Relaxed crystal structures

CsSnBr3 (Pnma), relaxed in PBE:
{"group": "Pnma", "cell": {"a": 8.36, "b": 11.761, "c": 8.22}, "sites": [["Cs", "4c", 0.0429, 0.25, 0.9897], ["Sn", "4b", 0, 0, 0.5], ["Br", "4c", 0.493, 0.25, 0.0529], ["Br", "8d", 0.2862, 0.028, 0.7127]]}

Rb2Sn2O3 (I213), relaxed in PBE:
{"group": "I2_13", "cell": {"a": 8.821}, "sites": [["Rb", "8a", 0.0022, 0.0022, 0.0022], ["Sn", "8a", 0.2353, 0.2353, 0.2353], ["O", "12b", 0.2568, 0, 0.25]]}

Cs2SnP2 (Ibam), relaxed in PBE:
{"group": "Ibam", "cell": {"a": 7.76, "b": 14.527, "c": 6.849}, "sites": [["Cs", "8j", 0.16, 0.3526, 0], ["Sn", "4a", 0, 0, 0.25], ["P", "8j", 0.1707, 0.0958, 0]]}

MgSnP2 (I-42d), relaxed in PBE:
{"group": "I-42d", "cell": {"a": 5.939, "c": 11.601}, "sites": [["Mg", "4a", 0, 0, 0], ["Sn", "4b", 0, 0, 0.5], ["P", "8d", 0.2522, 0.25, 0.125]]}

MgSnN2 (Pna21), relaxed in PBE:
{"group": "Pna2_1", "cell": {"a": 5.964, "b": 6.94, "c": 5.535}, "sites": [["Mg", "4a", 0.0834, 0.6246, 0], ["Sn", "4a", 0.0831, 0.1256, 0.0027], ["N", "4a", 0.079, 0.1226, 0.3818], ["N", "4a", 0.0851, 0.6271, 0.3836]]}

NaSnN (P63mc), relaxed in PBE:
{"group": "P6_3mc", "cell": {"a": 3.36, "c": 11.172}, "sites": [["Na", "2a", 0, 0, 0], ["N", "2b", "1/3", "2/3", 0.1426], ["Sn", "2b", "1/3", "2/3", 0.7404]]}

Na4SnSe4 (P-421c), relaxed in PBE:
{"group": "P-42_1c", "cell": {"a": 8.3, "c": 7.327}, "sites": [["Na", "8e", 0.3023, 0.0974, 0.4716], ["Sn", "2a", 0, 0, 0], ["Se", "8e", 0.0939, 0.2422, 0.1914]]}

Cs2Sn2O3 (I213), relaxed in PBE:
{"group": "I2_13", "cell": {"a": 9.16}, "sites": [["Cs", "8a", 0.9947, 0.9947, 0.9947], ["Sn", "8a", 0.2263, 0.2263, 0.2263], ["O", "12b", 0.2396, 0, 0.25]]}

Rb2SnBr6 (P4/mnc), relaxed in PBE:
{"group": "P4/mnc", "cell": {"a": 7.721, "c": 11.253}, "sites": [["Rb", "4d", 0, 0.5, 0.25], ["Sn", "2a", 0, 0, 0], ["Br", "4e", 0, 0, 0.2364], ["Br", "8h", 0.2736, 0.2075, 0]]}
